Relaxed structures: Fm-3m Al(100) on Ia-3 Dy2O3(110)

19 cells of Al(100) on 2 of Dy2O3(110), with [01-2] along [1-1-1]; the film is strained by +3.5% and +1.6% in the plane and −2.4% along its normal. The learned potential PET-MAD placed the film on the substrate, for up to three pairs of terminations. DFT then relaxed up to 6 Å on each side of the interface, with the rest of the substrate held and the rest of the film rigid, and the same atoms of each slab alone.

The interface (Al114Dy80O120), relaxed in r2SCAN+rVV10:
314
Lattice="9.1537 0 0 3.0512 17.2604 0 0 0 43.2" pbc="T T F"
O 5.145 0.819 6.802
Dy 1.732 5.115 6.845
O 5.414 7.994 6.813
O 2.094 9.449 6.802
Dy 7.834 13.746 6.845
O 11.516 16.624 6.813
O 3.921 5.131 6.885
O 10.023 13.761 6.885
Dy 4.372 2.923 7.047
O 8.72 5.513 7.01
Dy 10.474 11.553 7.047
O 5.668 14.143 7.01
O 2.042 3.065 7.134
Dy 7.404 7.255 7.064
O 8.145 11.695 7.134
Dy 4.353 15.885 7.064
Dy 7.298 1.181 7.224
O 6.482 3.267 7.198
Dy 4.247 9.812 7.224
O 3.431 11.897 7.198
Dy 4.388 6.594 8.428
O 8.396 8.537 8.432
Dy 10.49 15.224 8.428
O 5.345 17.167 8.432
O 2.034 6.392 8.558
O 8.136 15.023 8.558
O 8.664 2.267 8.716
Dy 7.659 4.277 8.682
Dy 10.652 8.612 8.748
O 5.612 10.897 8.716
Dy 4.607 12.907 8.682
Dy 7.601 17.242 8.748
O 6.594 6.322 8.836
O 3.543 14.952 8.836
Dy 1.683 2.012 9.035
Dy 7.786 10.642 9.035
O 6.784 0.093 9.083
O 4.015 2.174 9.074
O 3.733 8.723 9.083
O 10.118 10.804 9.074
Dy 7.825 7.393 10.449
Dy 4.774 16.023 10.449
O 6.587 3.245 10.497
O 4.064 5.603 10.474
O 3.535 11.875 10.497
O 10.166 14.234 10.474
O 8.679 5.253 10.58
O 5.628 13.883 10.58
Dy 7.806 1.363 10.66
O 2.048 3.466 10.746
Dy 1.725 5.671 10.676
Dy 4.755 9.993 10.66
O 8.15 12.096 10.746
Dy 7.827 14.301 10.676
O 0.847 0.788 10.836
O 9.987 7.826 10.819
O 6.949 9.418 10.836
O 6.936 16.456 10.819
Dy 4.392 3.39 10.898
Dy 10.495 12.021 10.898
O 3.904 8.624 12.211
O 10.006 17.254 12.211
Dy 7.431 4.454 12.29
O 6.83 6.708 12.3
Dy 4.38 13.084 12.29
O 3.779 15.338 12.3
O 3.779 1.839 12.442
O 9.881 10.47 12.442
Dy 1.526 2.158 12.531
Dy 4.577 6.473 12.531
Dy 7.628 10.788 12.531
Dy 10.679 15.103 12.531
O 8.427 2.476 12.619
O 5.375 11.106 12.619
O 2.324 6.237 12.762
Dy 1.722 8.491 12.772
O 8.427 14.867 12.762
Dy 7.825 17.121 12.772
O 5.25 4.321 12.851
O 11.353 12.951 12.851
Dy 7.825 0.94 14.159
O 2.199 3.51 14.234
O 8.301 5.114 14.245
Dy 4.774 9.57 14.159
O 8.301 12.14 14.234
O 5.25 13.744 14.245
O 0.997 0.856 14.323
O 7.099 9.486 14.323
Dy 4.38 2.958 14.399
Dy 7.431 7.273 14.399
Dy 10.483 11.589 14.399
Dy 4.38 15.904 14.399
O 9.629 7.698 14.476
O 6.577 16.328 14.476
O 5.628 1.086 14.564
Dy 1.329 5.533 14.64
O 5.106 7.374 14.554
O 2.576 9.716 14.564
Dy 7.431 14.163 14.64
O 11.208 16.004 14.554
O 5.375 4.233 15.948
O 2.324 12.863 15.948
O 8.157 2.113 16.037
Dy 1.329 2.297 16.027
O 5.106 10.743 16.037
Dy 7.431 10.927 16.027
O 2.576 6.612 16.179
O 8.679 15.242 16.179
Dy 4.577 0 16.268
Dy 7.628 4.315 16.268
Dy 1.526 8.63 16.268
Dy 4.577 12.945 16.268
O 3.526 2.018 16.356
O 9.629 10.648 16.356
Dy 4.774 6.334 16.509
O 7.099 6.518 16.499
Dy 10.876 14.964 16.509
O 4.048 15.148 16.499
O 9.881 4.397 16.587
O 6.83 13.028 16.587
Dy 4.774 3.097 17.895
Dy 10.876 11.727 17.895
O 0.997 1.256 17.982
O 9.629 7.545 17.971
O 7.099 9.887 17.982
O 6.577 16.175 17.971
O 5.628 0.932 18.06
Dy 7.825 1.357 18.136
Dy 1.722 5.672 18.136
O 2.576 9.563 18.06
Dy 4.774 9.987 18.136
Dy 7.825 14.302 18.136
O 5.106 7.774 18.213
O 11.208 16.404 18.213
O 6.955 3.516 18.291
O 3.904 5.12 18.301
O 3.904 12.146 18.291
O 10.006 13.75 18.301
Dy 7.431 7.691 18.377
Dy 4.38 16.321 18.377
O 0.823 4.327 19.693
O 6.992 12.934 19.713
Dy 4.352 0.134 19.774
O 3.781 2.4 19.782
Dy 10.48 8.776 19.783
O 9.901 11.043 19.82
O 6.837 6.156 19.923
O 3.799 14.776 19.918
Dy 1.53 2.149 20.006
Dy 4.572 6.452 20.009
Dy 7.655 10.791 20.007
Dy 10.7 15.071 20.013
O 2.337 6.807 20.062
O 8.435 15.421 20.113
O 8.424 1.927 20.208
Dy 7.82 4.169 20.237
O 5.393 10.546 20.214
Dy 4.797 12.814 20.235
O 2.181 0.014 20.264
O 8.283 8.603 20.298
Dy 1.719 5.27 21.642
Dy 7.873 13.886 21.669
O 11.335 16.429 21.706
O 5.175 0.771 21.771
O 4.025 5.172 21.767
O 5.278 7.767 21.822
O 2.148 9.473 21.761
O 10.139 13.805 21.821
Dy 4.378 2.993 21.888
Dy 7.469 7.285 21.861
Dy 4.402 15.905 21.913
Dy 7.358 1.144 21.991
O 2.042 3.061 22.048
O 6.604 3.331 21.955
Dy 4.326 9.826 22.024
Dy 10.49 11.606 21.984
O 3.572 12.004 21.963
O 5.704 14.034 22.022
O 8.606 5.359 22.134
O 8.166 11.675 22.06
O 2.447 0.064 23.179
O 2.116 6.661 23.199
O 8.496 8.635 23.166
Dy 4.248 6.68 23.518
O 3.462 14.701 23.492
Dy 10.575 15.247 23.538
O 8.652 2.041 23.591
O 5.583 10.797 23.577
Dy 7.653 4.176 23.718
Dy 4.676 13.007 23.658
O 8.213 14.995 23.72
Dy 10.633 8.592 23.797
Dy 7.592 17.248 23.817
Dy 1.774 1.938 23.919
Dy 7.793 10.498 23.886
O 6.824 0.114 23.996
O 4.119 2.313 23.986
O 3.766 8.915 24.067
O 6.054 5.605 24.234
O 10.093 10.858 24.158
Al 7.982 1.027 25.019
Al 4.786 10.02 25.066
Al 7.996 14.21 25.392
Al 4.304 2.89 25.715
Al 5.679 5.338 26.034
Al 10.089 11.004 26.007
Al 1.888 4.206 26.43
Al 10.798 13.625 26.422
Al 5.57 15.017 26.442
Al 2.812 6.876 26.547
Al 2.91 16.159 26.503
Al 7.011 2.782 26.648
Al 8.439 5.249 26.591
Al 9.224 8.018 26.572
Al 6.565 8.902 26.6
Al 7.32 11.758 26.599
Al 4.415 12.302 26.611
Al 3.302 0.54 26.696
Al 0.753 1.625 26.808
Al 4.595 7.951 28.316
Al 1.916 8.933 28.289
Al 7.965 0.668 28.419
Al 5.281 1.579 28.357
Al 3.693 5.145 28.413
Al 7.285 7.013 28.401
Al 8.329 9.848 28.44
Al 2.645 11.561 28.381
Al 9.151 12.579 28.41
Al 3.646 14.245 28.412
Al 10.086 15.277 28.404
Al 7.428 16.029 28.371
Al 2.663 2.556 28.505
Al 9.076 3.471 28.536
Al 10.103 6.137 28.49
Al 5.48 10.644 28.474
Al 6.396 13.388 28.494
Al 4.635 16.927 28.537
Al 6.335 4.396 28.58
Al 3.484 0.657 30.41
Al 0.763 1.578 30.401
Al 7.202 2.498 30.423
Al 4.476 3.386 30.418
Al 1.759 4.333 30.444
Al 5.411 6.202 30.408
Al 2.716 7.078 30.385
Al 9.134 7.979 30.366
Al 6.432 8.856 30.405
Al 3.66 9.746 30.364
Al 10.082 10.684 30.388
Al 7.327 11.574 30.421
Al 4.595 12.474 30.408
Al 11.029 13.397 30.397
Al 8.292 14.3 30.397
Al 5.564 15.207 30.439
Al 11.952 16.111 30.418
Al 9.231 17.046 30.387
Al 8.162 5.26 30.452
Al 8.07 0.682 32.352
Al 5.34 1.59 32.352
Al 2.61 2.499 32.352
Al 9.034 3.407 32.352
Al 6.304 4.316 32.352
Al 3.574 5.224 32.352
Al 9.997 6.133 32.352
Al 7.267 7.041 32.352
Al 4.537 7.949 32.352
Al 1.807 8.858 32.352
Al 8.231 9.766 32.352
Al 5.501 10.675 32.352
Al 2.771 11.583 32.352
Al 9.194 12.492 32.352
Al 6.464 13.4 32.352
Al 3.734 14.309 32.352
Al 10.158 15.217 32.352
Al 7.428 16.125 32.352
Al 4.698 17.034 32.352
Al 3.493 0.682 34.323
Al 0.763 1.591 34.323
Al 7.187 2.499 34.323
Al 4.457 3.407 34.323
Al 1.727 4.316 34.323
Al 8.15 5.224 34.323
Al 5.42 6.133 34.323
Al 2.69 7.041 34.323
Al 9.114 7.95 34.323
Al 6.384 8.858 34.323
Al 3.654 9.767 34.323
Al 10.078 10.675 34.323
Al 7.348 11.583 34.323
Al 4.617 12.492 34.323
Al 11.041 13.4 34.323
Al 8.311 14.309 34.323
Al 5.581 15.217 34.323
Al 2.851 16.126 34.323
Al 9.275 17.034 34.323
Al 8.069 0.68 36.314
Al 5.339 1.588 36.314
Al 2.609 2.497 36.314
Al 9.033 3.405 36.314
Al 6.303 4.314 36.314
Al 3.573 5.222 36.314
Al 9.996 6.13 36.314
Al 7.266 7.039 36.314
Al 4.536 7.947 36.314
Al 1.806 8.856 36.314
Al 8.23 9.764 36.314
Al 5.5 10.673 36.314
Al 2.77 11.581 36.314
Al 9.193 12.489 36.314
Al 6.463 13.398 36.314
Al 3.733 14.306 36.314
Al 10.157 15.215 36.314
Al 7.427 16.123 36.314
Al 4.697 17.032 36.314

The strained slab of Fm-3m Al(100) alone (Al114), relaxed in r2SCAN+rVV10:
114
Lattice="9.1537 0 0 3.0512 17.2604 0 0 0 23.04" pbc="T T F"
Al 3.5 0.67 6.61
Al 0.77 1.579 6.61
Al 7.194 2.487 6.61
Al 4.464 3.396 6.61
Al 1.734 4.304 6.61
Al 8.158 5.213 6.61
Al 5.428 6.121 6.61
Al 2.697 7.03 6.61
Al 9.121 7.938 6.61
Al 6.391 8.847 6.61
Al 3.661 9.755 6.61
Al 10.085 10.663 6.61
Al 7.355 11.572 6.61
Al 4.625 12.48 6.61
Al 11.048 13.389 6.61
Al 8.318 14.297 6.61
Al 5.588 15.206 6.61
Al 2.858 16.114 6.61
Al 9.282 17.023 6.61
Al 8.077 0.671 8.583
Al 5.347 1.579 8.583
Al 2.617 2.488 8.583
Al 9.041 3.396 8.583
Al 6.311 4.305 8.583
Al 3.581 5.213 8.583
Al 10.005 6.122 8.583
Al 7.275 7.03 8.583
Al 4.544 7.938 8.583
Al 1.814 8.847 8.583
Al 8.238 9.755 8.583
Al 5.508 10.664 8.583
Al 2.778 11.572 8.583
Al 9.202 12.481 8.583
Al 6.471 13.389 8.583
Al 3.741 14.297 8.583
Al 10.165 15.206 8.583
Al 7.435 16.114 8.583
Al 4.705 17.023 8.583
Al 3.501 0.672 10.559
Al 0.77 1.58 10.559
Al 7.194 2.488 10.559
Al 4.464 3.397 10.559
Al 1.734 4.305 10.559
Al 8.158 5.214 10.559
Al 5.428 6.122 10.559
Al 2.698 7.031 10.559
Al 9.121 7.939 10.559
Al 6.391 8.848 10.559
Al 3.661 9.756 10.559
Al 10.085 10.664 10.559
Al 7.355 11.573 10.559
Al 4.625 12.481 10.559
Al 11.048 13.39 10.559
Al 8.318 14.298 10.559
Al 5.588 15.207 10.559
Al 2.858 16.115 10.559
Al 9.282 17.023 10.559
Al 8.078 0.672 12.509
Al 5.347 1.581 12.509
Al 2.617 2.489 12.509
Al 9.041 3.397 12.509
Al 6.311 4.306 12.509
Al 3.581 5.214 12.509
Al 10.005 6.123 12.509
Al 7.274 7.031 12.509
Al 4.545 7.94 12.509
Al 1.814 8.848 12.509
Al 8.238 9.757 12.509
Al 5.508 10.665 12.509
Al 2.778 11.573 12.509
Al 9.202 12.482 12.509
Al 6.472 13.39 12.509
Al 3.741 14.299 12.509
Al 10.165 15.207 12.509
Al 7.435 16.116 12.509
Al 4.705 17.024 12.509
Al 3.501 0.672 14.481
Al 0.77 1.581 14.481
Al 7.194 2.489 14.481
Al 4.464 3.398 14.481
Al 1.734 4.306 14.481
Al 8.158 5.214 14.481
Al 5.428 6.123 14.481
Al 2.697 7.031 14.481
Al 9.121 7.94 14.481
Al 6.391 8.848 14.481
Al 3.661 9.757 14.481
Al 10.085 10.665 14.481
Al 7.355 11.573 14.481
Al 4.625 12.482 14.481
Al 11.048 13.39 14.481
Al 8.318 14.299 14.481
Al 5.588 15.207 14.481
Al 2.858 16.116 14.481
Al 9.282 17.024 14.481
Al 8.076 0.67 16.471
Al 5.346 1.578 16.471
Al 2.616 2.487 16.471
Al 9.04 3.395 16.471
Al 6.31 4.304 16.471
Al 3.58 5.212 16.471
Al 10.004 6.12 16.471
Al 7.274 7.029 16.471
Al 4.543 7.937 16.471
Al 1.813 8.846 16.471
Al 8.237 9.754 16.471
Al 5.507 10.663 16.471
Al 2.777 11.571 16.471
Al 9.201 12.48 16.471
Al 6.471 13.388 16.471
Al 3.74 14.297 16.471
Al 10.164 15.205 16.471
Al 7.434 16.113 16.471
Al 4.704 17.022 16.471

The interface (Al114Dy80O120), relaxed in r2SCAN+rVV10:
314
Lattice="9.1537 0 0 3.0512 17.2604 0 0 0 43.2" pbc="T T F"
O 0.855 4.252 6.735
O 6.957 12.883 6.735
O 3.824 2.335 6.797
O 9.926 10.965 6.797
Dy 4.31 0.214 6.922
Dy 10.412 8.844 6.922
O 6.643 5.915 6.953
O 2.444 6.97 6.994
O 3.592 14.545 6.953
O 8.546 15.6 6.994
Dy 1.538 2.22 7.102
Dy 4.603 6.518 7.131
Dy 7.64 10.85 7.102
Dy 10.706 15.148 7.131
O 2.265 0.017 7.345
O 8.491 1.954 7.305
Dy 7.912 4.162 7.28
O 8.367 8.647 7.345
O 5.439 10.584 7.305
Dy 4.861 12.792 7.28
Dy 1.72 5.336 8.447
Dy 7.823 13.966 8.447
O 5.242 0.812 8.746
O 4.033 5.219 8.724
O 5.244 7.819 8.685
O 2.191 9.442 8.746
O 10.135 13.849 8.724
O 11.347 16.449 8.685
Dy 4.401 2.991 8.836
Dy 7.441 7.254 8.76
Dy 10.503 11.621 8.836
Dy 4.39 15.884 8.76
O 2.08 3.1 9.021
O 6.592 3.377 8.982
O 8.688 5.39 8.982
O 8.183 11.73 9.021
O 3.541 12.008 8.982
O 5.636 14.021 8.982
Dy 7.465 1.255 9.087
Dy 4.414 9.885 9.087
O 8.42 8.53 10.397
O 5.369 17.16 10.397
O 2.052 6.427 10.472
Dy 4.372 6.618 10.517
O 8.154 15.057 10.472
Dy 10.475 15.248 10.517
Dy 4.572 0 10.749
O 8.691 2.306 10.662
Dy 7.641 4.323 10.736
Dy 10.674 8.63 10.749
O 5.64 10.936 10.662
Dy 4.59 12.954 10.736
O 6.577 6.33 10.8
O 3.526 14.96 10.8
Dy 1.731 2.022 10.964
O 4.048 2.21 10.964
Dy 7.834 10.652 10.964
O 10.151 10.84 10.964
O 6.841 0.073 11.06
O 3.79 8.703 11.06
O 6.577 3.23 12.437
O 4.048 5.572 12.448
Dy 7.825 7.412 12.361
O 3.526 11.86 12.437
O 10.151 14.202 12.448
Dy 4.774 16.043 12.361
O 8.679 5.248 12.526
O 5.628 13.878 12.526
Dy 7.825 1.357 12.602
Dy 1.722 5.672 12.602
Dy 4.774 9.987 12.602
Dy 7.825 14.302 12.602
O 2.054 3.459 12.679
O 8.157 12.089 12.679
O 0.852 0.805 12.767
Dy 4.38 3.375 12.843
O 10.006 7.831 12.757
O 6.955 9.435 12.767
Dy 10.483 12.006 12.843
O 6.955 16.462 12.757
Dy 7.431 4.454 14.23
O 6.83 6.708 14.239
O 3.904 8.624 14.151
Dy 4.38 13.084 14.23
O 3.779 15.338 14.239
O 10.006 17.254 14.151
O 3.779 1.839 14.382
O 9.881 10.47 14.382
Dy 1.526 2.158 14.471
Dy 4.577 6.473 14.471
Dy 7.628 10.788 14.471
Dy 10.679 15.103 14.471
O 8.427 2.476 14.559
O 5.375 11.106 14.559
O 2.324 6.237 14.702
Dy 1.722 8.491 14.712
O 8.427 14.867 14.702
Dy 7.825 17.121 14.712
O 5.25 4.321 14.79
O 11.353 12.951 14.79
Dy 7.825 0.94 16.098
Dy 4.774 9.57 16.098
O 2.199 3.51 16.174
O 8.301 5.114 16.184
O 8.301 12.14 16.174
O 5.25 13.744 16.184
O 0.997 0.856 16.263
Dy 4.38 2.958 16.339
Dy 7.431 7.273 16.339
O 7.099 9.486 16.263
Dy 10.483 11.589 16.339
Dy 4.38 15.904 16.339
O 9.629 7.698 16.416
O 6.577 16.328 16.416
O 5.628 1.086 16.504
O 5.106 7.374 16.494
O 2.576 9.716 16.504
O 11.208 16.004 16.494
Dy 1.329 5.533 16.58
Dy 7.431 14.163 16.58
O 5.375 4.233 17.888
O 2.324 12.863 17.888
O 8.157 2.113 17.976
Dy 1.329 2.297 17.967
O 5.106 10.743 17.976
Dy 7.431 10.927 17.967
O 2.576 6.612 18.119
O 8.679 15.242 18.119
Dy 4.577 0 18.208
Dy 7.628 4.315 18.208
Dy 1.526 8.63 18.208
Dy 4.577 12.945 18.208
O 3.526 2.018 18.296
O 9.629 10.648 18.296
Dy 4.774 6.334 18.448
O 7.099 6.518 18.439
Dy 10.876 14.964 18.448
O 4.048 15.148 18.439
O 9.881 4.397 18.527
O 6.83 13.028 18.527
Dy 4.79 3.087 19.808
Dy 10.883 11.748 19.842
O 1.001 1.252 19.942
O 9.628 7.541 19.921
O 7.078 9.906 19.928
O 6.567 16.167 19.892
O 5.638 0.941 19.968
O 2.576 9.56 20.011
Dy 7.829 1.371 20.096
Dy 1.734 5.66 20.076
O 5.092 7.794 20.131
Dy 4.762 10.015 20.086
Dy 7.823 14.304 20.089
O 11.229 16.412 20.107
O 6.966 3.55 20.224
O 3.906 5.115 20.209
O 9.987 13.75 20.198
Dy 7.419 7.709 20.286
O 3.929 12.167 20.297
Dy 4.373 16.307 20.329
O 3.725 2.425 21.639
Dy 4.403 0.141 21.689
O 0.987 4.306 21.681
Dy 10.472 8.734 21.697
O 9.884 10.972 21.694
O 6.966 12.952 21.742
O 6.808 6.218 21.813
Dy 4.575 6.45 21.872
Dy 7.619 10.788 21.943
O 3.838 14.772 21.923
Dy 1.526 2.139 21.959
O 2.349 6.794 22.02
Dy 10.668 15.137 21.966
O 8.403 15.429 22.031
O 8.443 2.061 22.168
Dy 7.883 4.268 22.18
O 8.294 8.663 22.248
O 5.356 10.51 22.238
O 2.23 0.007 22.309
Dy 4.789 12.817 22.331
O 5.463 1.025 23.341
O 11.472 16.649 23.316
O 10.075 13.624 23.372
Dy 1.713 5.283 23.592
O 8.784 5.67 23.633
O 5.233 7.662 23.646
Dy 7.927 13.886 23.595
Dy 4.447 2.951 23.67
Dy 7.516 7.325 23.749
Dy 10.456 11.598 23.736
O 4.027 5.261 23.776
O 2.131 9.362 23.756
Dy 4.33 16 23.785
Dy 7.458 1.197 23.939
O 6.597 3.562 23.863
O 2.155 3.042 24
Dy 4.325 9.678 24.006
O 8.197 11.512 23.985
O 3.528 11.908 23.988
O 5.684 14.145 24.106
Al 4.79 6.416 25.001
Al 10.594 8.99 25.483
Al 6.521 4.234 25.583
Al 8.236 10.628 25.618
Al 1.952 2.568 25.74
Al 3.688 12.33 25.788
Al 5.749 14.115 25.992
Al 5.727 10.771 26.484
Al 9.346 15.943 26.543
Al 6.588 16.826 26.469
Al 0.688 0.352 26.593
Al 8.898 3.973 26.564
Al 9.304 6.87 26.608
Al 2.942 14.874 26.568
Al 4.589 2.334 26.695
Al 6.623 7.902 26.704
Al 3.834 8.341 26.724
Al 8.305 13.28 26.721
Al 7.277 1.4 26.917
Al 2.886 10.6 28.029
Al 9.347 11.336 28.306
Al 4.802 15.823 28.442
Al 5.355 0.42 28.531
Al 2.642 1.321 28.465
Al 6.405 3.304 28.537
Al 3.662 4.097 28.495
Al 7.428 5.87 28.46
Al 4.739 6.687 28.528
Al 1.926 7.759 28.511
Al 8.412 8.719 28.527
Al 3.871 13.198 28.494
Al 10.268 14.067 28.477
Al 7.473 15.037 28.536
Al 9.191 2.274 28.616
Al 1.07 5.064 28.551
Al 6.54 12.269 28.566
Al 11.201 16.733 28.59
Al 5.613 9.478 28.703
Al 7.286 1.373 30.439
Al 10.25 9.562 30.415
Al 11.145 12.248 30.395
Al 0.865 0.408 30.491
Al 4.569 2.283 30.456
Al 1.875 3.183 30.473
Al 8.296 4.107 30.493
Al 5.531 4.984 30.51
Al 2.82 5.932 30.489
Al 9.21 6.809 30.471
Al 6.535 7.677 30.492
Al 3.761 8.625 30.46
Al 7.511 10.484 30.479
Al 4.674 11.354 30.475
Al 8.431 13.163 30.453
Al 5.673 14.079 30.467
Al 2.966 14.957 30.494
Al 9.362 15.864 30.485
Al 6.625 16.825 30.494
Al 5.457 0.447 32.417
Al 2.727 1.356 32.417
Al 9.151 2.264 32.417
Al 6.421 3.173 32.417
Al 3.691 4.081 32.417
Al 0.961 4.99 32.417
Al 7.384 5.898 32.417
Al 4.654 6.806 32.417
Al 1.924 7.715 32.417
Al 8.348 8.623 32.417
Al 5.618 9.532 32.417
Al 2.888 10.44 32.417
Al 9.311 11.349 32.417
Al 6.581 12.257 32.417
Al 3.851 13.165 32.417
Al 10.275 14.074 32.417
Al 7.545 14.982 32.417
Al 4.815 15.891 32.417
Al 11.238 16.799 32.417
Al 0.88 0.447 34.388
Al 7.304 1.356 34.388
Al 4.574 2.264 34.388
Al 1.844 3.173 34.388
Al 8.267 4.081 34.388
Al 5.537 4.99 34.388
Al 2.807 5.898 34.388
Al 9.231 6.806 34.388
Al 6.501 7.715 34.388
Al 3.771 8.623 34.388
Al 10.195 9.532 34.388
Al 7.464 10.44 34.388
Al 4.734 11.349 34.388
Al 11.158 12.257 34.388
Al 8.428 13.165 34.388
Al 5.698 14.074 34.388
Al 2.968 14.982 34.388
Al 9.392 15.891 34.388
Al 6.661 16.799 34.388
Al 5.456 0.445 36.379
Al 2.726 1.354 36.379
Al 9.15 2.262 36.379
Al 6.42 3.17 36.379
Al 3.69 4.079 36.379
Al 0.96 4.987 36.379
Al 7.383 5.896 36.379
Al 4.653 6.804 36.379
Al 1.923 7.713 36.379
Al 8.347 8.621 36.379
Al 5.617 9.53 36.379
Al 2.887 10.438 36.379
Al 9.31 11.346 36.379
Al 6.58 12.255 36.379
Al 3.85 13.163 36.379
Al 10.274 14.072 36.379
Al 7.544 14.98 36.379
Al 4.814 15.889 36.379
Al 11.238 16.797 36.379
